Relaxed crystal structures

KTh2(PO4)3 (C2/c), relaxed in r2SCAN:
{"group": "C2/c", "cell": {"a": 17.691, "b": 6.862, "c": 8.155, "beta": 101.89}, "sites": [["K", "4e", 0, 0.0993, 0.25], ["Th", "8f", 0.1538, 0.4071, 0.0341], ["P", "4e", 0, 0.5995, 0.25], ["P", "8f", 0.1903, 0.0882, 0.6847], ["O", "8f", 0.0256, 0.2787, 0.9093], ["O", "8f", 0.0714, 0.4697, 0.2457], ["O", "8f", 0.1419, 0.0967, 0.1569], ["O", "8f", 0.154, 0.2534, 0.5713], ["O", "8f", 0.2027, 0.151, 0.8723], ["O", "8f", 0.2249, 0.4523, 0.3296]]}

ThP2O7 (Pa-3), relaxed in r2SCAN:
{"group": "Pa-3", "cell": {"a": 8.983}, "sites": [["Th", "4a", 0, 0, 0], ["P", "8c", 0.3988, 0.3988, 0.3988], ["O", "4b", 0.5, 0.5, 0.5], ["O", "24d", 0.4443, 0.2392, 0.4291]]}

KTh2(PO4)3 (R-3c), relaxed in r2SCAN:
{"group": "R-3c", "cell": {"a": 9.307, "c": 25.37}, "sites": [["K", "6b", 0, 0, 0], ["Th", "12c", 0, 0, 0.1496], ["P", "18e", 0.2958, 0, 0.25], ["O", "36f", 0.1897, -0.0235, 0.2008], ["O", "36f", 0.1984, 0.1792, 0.0903]]}

ThP2O7 (Cmcm), relaxed in r2SCAN:
{"group": "Cmcm", "cell": {"a": 5.879, "b": 9.721, "c": 12.641}, "sites": [["Th", "4a", 0, 0, 0], ["P", "8f", 0, 0.35, 0.1316], ["O", "4c", 0, 0.294, 0.25], ["O", "8f", 0, 0.2194, 0.0656], ["O", "16h", 0.2143, 0.4344, 0.1152]]}

ThP2O7 (P21), relaxed in r2SCAN:
{"group": "P2_1", "cell": {"a": 5.425, "b": 9.028, "c": 7.634, "beta": 106.52}, "sites": [["Th", "2a", 0.1944, 0.25, 0.2253], ["P", "2a", 0.7396, 0.4928, 0.3758], ["P", "2a", 0.4081, 0.5622, 0.014], ["O", "2a", 0.5741, 0.601, 0.2189], ["O", "2a", 0.2986, 0.4076, 1.0179], ["O", "2a", 0.5885, 0.5741, 0.8947], ["O", "2a", 0.1967, 0.6781, 0.9641], ["O", "2a", 0.5648, 0.3662, 0.3961], ["O", "2a", -0.0315, 0.4377, 0.3173], ["O", "2a", 0.8182, 0.5912, 0.5434]]}

KTh2(PO4)3 (P213), relaxed in r2SCAN:
{"group": "P2_13", "cell": {"a": 10.944}, "sites": [["K", "4a", 0.1118, 0.1118, 0.1118], ["Th", "4a", 0.5829, 0.5829, 0.5829], ["Th", "4a", 0.8609, 0.8609, 0.8609], ["P", "12b", 0.6301, 0.4591, 0.2673], ["O", "12b", 0.6494, 0.5064, 0.3992], ["O", "12b", 0.7525, 0.4764, 0.1991], ["O", "12b", 0.5941, 0.3242, 0.2702], ["O", "12b", 0.5312, 0.5342, 0.2031]]}

ThP2O7 (Pca21), relaxed in r2SCAN:
{"group": "Pca2_1", "cell": {"a": 8.851, "b": 8.898, "c": 8.911}, "sites": [["Th", "4a", 0.0093, 0.7596, 0], ["P", "4a", 0.3933, 0.1599, 0.4018], ["P", "4a", 0.5912, 0.3594, 0.598], ["O", "4a", 0.4529, 0.2929, 0.5051], ["O", "4a", 0.2234, 0.1801, 0.405], ["O", "4a", 0.4595, 0.1825, 0.2465], ["O", "4a", 0.4414, 0.0114, 0.47], ["O", "4a", 0.7374, 0.2906, 0.5417], ["O", "4a", 0.5618, 0.3198, 0.7609], ["O", "4a", 0.5817, 0.5271, 0.569]]}

ThP2O7 (R-3), relaxed in r2SCAN:
{"group": "R-3", "cell": {"a": 12.505, "c": 30.778}, "sites": [["Th", "3a", 0, 0, 0], ["Th", "3b", 0, 0, 0.5], ["Th", "9e", 0.5, 0, 0], ["Th", "9d", 0.5, 0, 0.5], ["P", "6c", 0, 0, 0.1917], ["P", "6c", 0, 0, 0.2938], ["P", "18f", 0.3074, 0.403, 0.1004], ["P", "18f", 0.0423, 0.2721, 0.069], ["O", "6c", 0, 0, 0.2427], ["O", "18f", -0.0981, 0.0299, 0.1775], ["O", "18f", 0.0652, -0.0692, 0.3076], ["O", "18f", 0.1606, 0.3244, 0.1], ["O", "18f", 0.3486, 0.3301, 0.1282], ["O", "18f", 0.3414, 0.5252, 0.1216], ["O", "18f", 0.3542, 0.4179, 0.0541], ["O", "18f", 0.0521, 0.3777, 0.0416], ["O", "18f", 0.0401, 0.1696, 0.0418], ["O", "18f", -0.064, 0.2243, 0.101]]}

ThP2O7 (P-1), relaxed in r2SCAN:
{"group": "P-1", "cell": {"a": 12.557, "b": 12.485, "c": 12.466, "alpha": 59.78, "beta": 59.97, "gamma": 60}, "sites": [["Th", "1a", 0, 0, 0], ["Th", "1b", 0, 0, 0.5], ["Th", "1c", 0, 0.5, 0], ["Th", "1d", 0.5, 0, 0], ["Th", "1e", 0.5, 0.5, 0], ["Th", "1f", 0.5, 0, 0.5], ["Th", "1g", 0, 0.5, 0.5], ["Th", "1h", 0.5, 0.5, 0.5], ["P", "2i", 0.1972, 0.1926, 0.1955], ["P", "2i", 0.2944, 0.294, 0.2964], ["P", "2i", 0.4166, 0.1945, 0.6946], ["P", "2i", 0.6967, 0.4043, 0.1996], ["P", "2i", 0.1974, 0.6975, 0.4063], ["P", "2i", 0.1196, 0.2938, 0.7952], ["P", "2i", 0.7978, 0.1076, 0.3009], ["P", "2i", 0.2979, 0.7985, 0.1093], ["O", "2i", 0.2608, 0.203, 0.2714], ["O", "2i", 0.0975, 0.3239, 0.1508], ["O", "2i", 0.1354, 0.0871, 0.2965], ["O", "2i", 0.3086, 0.1505, 0.0807], ["O", "2i", 0.3777, 0.1952, 0.3836], ["O", "2i", 0.368, 0.3746, 0.1646], ["O", "2i", 0.1662, 0.3797, 0.3663], ["O", "2i", 0.2688, 0.2623, 0.7692], ["O", "2i", 0.7602, 0.257, 0.2831], ["O", "2i", 0.2654, 0.7774, 0.2586], ["O", "2i", 0.4851, 0.1232, 0.7953], ["O", "2i", 0.8079, 0.4592, 0.1103], ["O", "2i", 0.1115, 0.7976, 0.4764], ["O", "2i", 0.4682, 0.3036, 0.5826], ["O", "2i", 0.5996, 0.4742, 0.2988], ["O", "2i", 0.3067, 0.5959, 0.4615], ["O", "2i", 0.4228, 0.1003, 0.6477], ["O", "2i", 0.6324, 0.4034, 0.1245], ["O", "2i", 0.12, 0.6361, 0.4052], ["O", "2i", 0.0966, 0.3675, 0.6635], ["O", "2i", 0.6714, 0.0792, 0.3644], ["O", "2i", 0.3694, 0.6648, 0.092], ["O", "2i", 0.0934, 0.1641, 0.8666], ["O", "2i", 0.8774, 0.0906, 0.167], ["O", "2i", 0.1692, 0.868, 0.0834], ["O", "2i", 0.0483, 0.3776, 0.8818], ["O", "2i", 0.8759, 0.0312, 0.3936], ["O", "2i", 0.3835, 0.8842, 0.031]]}

ThP2O7 (P1), relaxed in r2SCAN:
{"group": "P1", "cell": {"a": 12.519, "b": 12.519, "c": 12.487, "alpha": 59.79, "beta": 59.79, "gamma": 59.99}, "sites": [["Th", "1a", 0, 0, 0], ["Th", "1a", -0.0113, -0.0009, 0.503], ["Th", "1a", -0.0088, 0.5043, 0.0076], ["Th", "1a", 0.4935, 0.0034, 0.0102], ["Th", "1a", 0.4886, 0.4988, 0.0034], ["Th", "1a", 0.4939, 0.0086, 0.5067], ["Th", "1a", -0.0108, 0.5051, 0.5075], ["Th", "1a", 0.4959, 0.5005, 0.5043], ["P", "1a", 0.1857, 0.1943, 0.2044], ["P", "1a", 0.2826, 0.2952, 0.305], ["P", "1a", 0.7942, 0.8057, 0.8161], ["P", "1a", 0.6938, 0.7078, 0.7159], ["P", "1a", 0.4014, 0.2006, 0.7059], ["P", "1a", 0.6882, 0.4146, 0.1961], ["P", "1a", 0.1935, 0.6963, 0.4105], ["P", "1a", 0.5813, 0.8087, 0.3135], ["P", "1a", 0.2961, 0.5956, 0.8032], ["P", "1a", 0.7982, 0.3021, 0.5974], ["P", "1a", 0.1056, 0.3014, 0.8037], ["P", "1a", 0.7907, 0.1188, 0.2942], ["P", "1a", 0.2979, 0.7975, 0.1126], ["P", "1a", 0.8775, 0.7084, 0.21], ["P", "1a", 0.1976, 0.8922, 0.6988], ["P", "1a", 0.6994, 0.2023, 0.8937], ["O", "1a", 0.2392, 0.2063, 0.2882], ["O", "1a", 0.0856, 0.3243, 0.1581], ["O", "1a", 0.1255, 0.0868, 0.3005], ["O", "1a", 0.3025, 0.1551, 0.0904], ["O", "1a", 0.3689, 0.1954, 0.389], ["O", "1a", 0.3568, 0.372, 0.1703], ["O", "1a", 0.1582, 0.3838, 0.3757], ["O", "1a", 0.7203, 0.7391, 0.8073], ["O", "1a", 0.836, 0.9069, 0.6838], ["O", "1a", 0.6937, 0.8667, 0.922], ["O", "1a", 0.9104, 0.6963, 0.8566], ["O", "1a", 0.6074, 0.6234, 0.8151], ["O", "1a", 0.8245, 0.6344, 0.6347], ["O", "1a", 0.6242, 0.837, 0.6303], ["O", "1a", 0.2541, 0.278, 0.7748], ["O", "1a", 0.7712, 0.2677, 0.2597], ["O", "1a", 0.2674, 0.7704, 0.263], ["O", "1a", 0.7281, 0.7483, 0.2282], ["O", "1a", 0.2354, 0.7425, 0.7191], ["O", "1a", 0.7244, 0.2275, 0.7452], ["O", "1a", 0.4651, 0.1217, 0.811], ["O", "1a", 0.7865, 0.487, 0.1104], ["O", "1a", 0.1058, 0.8002, 0.4755], ["O", "1a", 0.5069, 0.8922, 0.217], ["O", "1a", 0.1864, 0.5379, 0.8831], ["O", "1a", 0.8852, 0.1983, 0.5322], ["O", "1a", 0.4633, 0.3038, 0.5972], ["O", "1a", 0.5872, 0.466, 0.3085], ["O", "1a", 0.299, 0.5959, 0.4715], ["O", "1a", 0.5329, 0.6946, 0.4161], ["O", "1a", 0.4029, 0.5277, 0.7044], ["O", "1a", 0.6926, 0.4031, 0.5367], ["O", "1a", 0.4009, 0.1143, 0.6544], ["O", "1a", 0.6262, 0.4147, 0.1185], ["O", "1a", 0.1165, 0.6348, 0.4091], ["O", "1a", 0.5803, 0.8887, 0.3734], ["O", "1a", 0.3476, 0.5959, 0.8896], ["O", "1a", 0.8745, 0.3644, 0.5992], ["O", "1a", 0.0809, 0.375, 0.6733], ["O", "1a", 0.657, 0.1028, 0.3618], ["O", "1a", 0.3656, 0.6661, 0.0915], ["O", "1a", 0.8925, 0.6386, 0.345], ["O", "1a", 0.3242, 0.9232, 0.6283], ["O", "1a", 0.6307, 0.334, 0.9137], ["O", "1a", 0.0871, 0.1685, 0.872], ["O", "1a", 0.8671, 0.0899, 0.166], ["O", "1a", 0.1688, 0.8731, 0.0861], ["O", "1a", 0.9113, 0.8339, 0.1355], ["O", "1a", 0.1237, 0.91, 0.8326], ["O", "1a", 0.8315, 0.1299, 0.9137], ["O", "1a", 0.0288, 0.3829, 0.8932], ["O", "1a", 0.8689, 0.0426, 0.3866], ["O", "1a", 0.3877, 0.8784, 0.0386], ["O", "1a", 0.9502, 0.6192, 0.129], ["O", "1a", 0.112, 0.9644, 0.6139], ["O", "1a", 0.611, 0.1192, 0.9745]]}

ThP2O7 (P-1), relaxed in HSEsol:
{"group": "P-1", "cell": {"a": 12.507, "b": 12.476, "c": 12.47, "alpha": 60.11, "beta": 60.13, "gamma": 60.19}, "sites": [["Th", "1a", 0, 0, 0], ["Th", "1b", 0, 0, 0.5], ["Th", "1c", 0, 0.5, 0], ["Th", "1d", 0.5, 0, 0], ["Th", "1e", 0.5, 0.5, 0], ["Th", "1f", 0.5, 0, 0.5], ["Th", "1g", 0, 0.5, 0.5], ["Th", "1h", 0.5, 0.5, 0.5], ["P", "2i", 0.2007, 0.2042, 0.2009], ["P", "2i", 0.3017, 0.3014, 0.3016], ["P", "2i", 0.3871, 0.2059, 0.7039], ["P", "2i", 0.0877, 0.3047, 0.804], ["P", "2i", 0.6979, 0.411, 0.1947], ["P", "2i", 0.7968, 0.1099, 0.2958], ["P", "2i", 0.1979, 0.699, 0.4028], ["P", "2i", 0.299, 0.7959, 0.104], ["O", "2i", 0.2369, 0.2923, 0.2266], ["O", "2i", 0.1136, 0.3024, 0.1185], ["O", "2i", 0.3815, 0.1653, 0.3662], ["O", "2i", 0.13, 0.1225, 0.3319], ["O", "2i", 0.3846, 0.3869, 0.1977], ["O", "2i", 0.3271, 0.1214, 0.1272], ["O", "2i", 0.1904, 0.3667, 0.3999], ["O", "2i", 0.2369, 0.29, 0.7412], ["O", "2i", 0.4181, 0.1224, 0.8302], ["O", "2i", 0.0386, 0.3612, 0.6919], ["O", "2i", 0.4523, 0.3094, 0.6194], ["O", "2i", 0.0729, 0.1726, 0.8949], ["O", "2i", 0.4126, 0.1248, 0.6302], ["O", "2i", 0.0245, 0.3993, 0.877], ["O", "2i", 0.7605, 0.2605, 0.2128], ["O", "2i", 0.631, 0.4708, 0.0955], ["O", "2i", 0.8699, 0.0829, 0.3781], ["O", "2i", 0.81, 0.4585, 0.1424], ["O", "2i", 0.6706, 0.0793, 0.3787], ["O", "2i", 0.603, 0.4295, 0.3246], ["O", "2i", 0.8815, 0.0446, 0.1924], ["O", "2i", 0.258, 0.7098, 0.2539], ["O", "2i", 0.3111, 0.6185, 0.4543], ["O", "2i", 0.1749, 0.8863, 0.0716], ["O", "2i", 0.1024, 0.627, 0.4667], ["O", "2i", 0.3787, 0.8685, 0.0828], ["O", "2i", 0.1321, 0.8349, 0.4122], ["O", "2i", 0.3778, 0.6962, 0.0345]]}

ThP2O7 (P21), relaxed in r2SCAN:
{"group": "P2_1", "cell": {"a": 12.564, "b": 8.836, "c": 12.486, "beta": 89.64}, "sites": [["Th", "2a", 0.1197, 0.4854, 0.1174], ["Th", "2a", 0.6176, 0.5054, 0.6389], ["Th", "2a", 0.1342, 0.5, 0.6173], ["Th", "2a", 0.6289, 0.5169, 0.1335], ["P", "2a", 0.2736, 0.4111, 0.8733], ["P", "2a", 0.4652, 0.6116, 0.8894], ["P", "2a", 0.9779, 0.5967, 0.3734], ["P", "2a", 0.7752, 0.4078, 0.387], ["P", "2a", 0.8807, 0.5895, 0.7705], ["P", "2a", 0.8672, 0.3933, 0.9689], ["P", "2a", 0.3788, 0.3978, 0.4705], ["P", "2a", 0.3662, 0.5999, 0.2753], ["O", "2a", 0.3607, 0.5208, 0.9236], ["O", "2a", 0.1961, 0.3884, 0.9652], ["O", "2a", 0.5088, 0.5466, 0.7859], ["O", "2a", 0.3293, 0.2657, 0.8416], ["O", "2a", 0.4298, 0.7746, 0.877], ["O", "2a", 0.2228, 0.4878, 0.778], ["O", "2a", 0.5401, 0.5914, 0.9827], ["O", "2a", 0.8903, 0.4766, 0.4096], ["O", "2a", 0.0158, 0.5545, 0.2616], ["O", "2a", 0.7064, 0.4556, 0.4814], ["O", "2a", 0.9293, 0.7536, 0.3764], ["O", "2a", 0.792, 0.2379, 0.384], ["O", "2a", 0.0648, 0.575, 0.4558], ["O", "2a", 0.7348, 0.4692, 0.2813], ["O", "2a", 0.8839, 0.4461, 0.8477], ["O", "2a", 0.9772, 0.5715, 0.698], ["O", "2a", 0.7641, 0.4589, 0.0125], ["O", "2a", 0.8858, 0.7333, 0.8361], ["O", "2a", 0.8642, 0.2219, 0.9596], ["O", "2a", 0.7769, 0.5768, 0.7099], ["O", "2a", 0.9624, 0.4498, 0.0311], ["O", "2a", 0.3623, 0.5426, 0.3965], ["O", "2a", 0.2756, 0.3849, 0.5335], ["O", "2a", 0.4738, 0.5559, 0.2292], ["O", "2a", 0.4011, 0.2604, 0.4014], ["O", "2a", 0.3533, 0.7699, 0.287], ["O", "2a", 0.4716, 0.4357, 0.543], ["O", "2a", 0.2742, 0.5276, 0.2156]]}
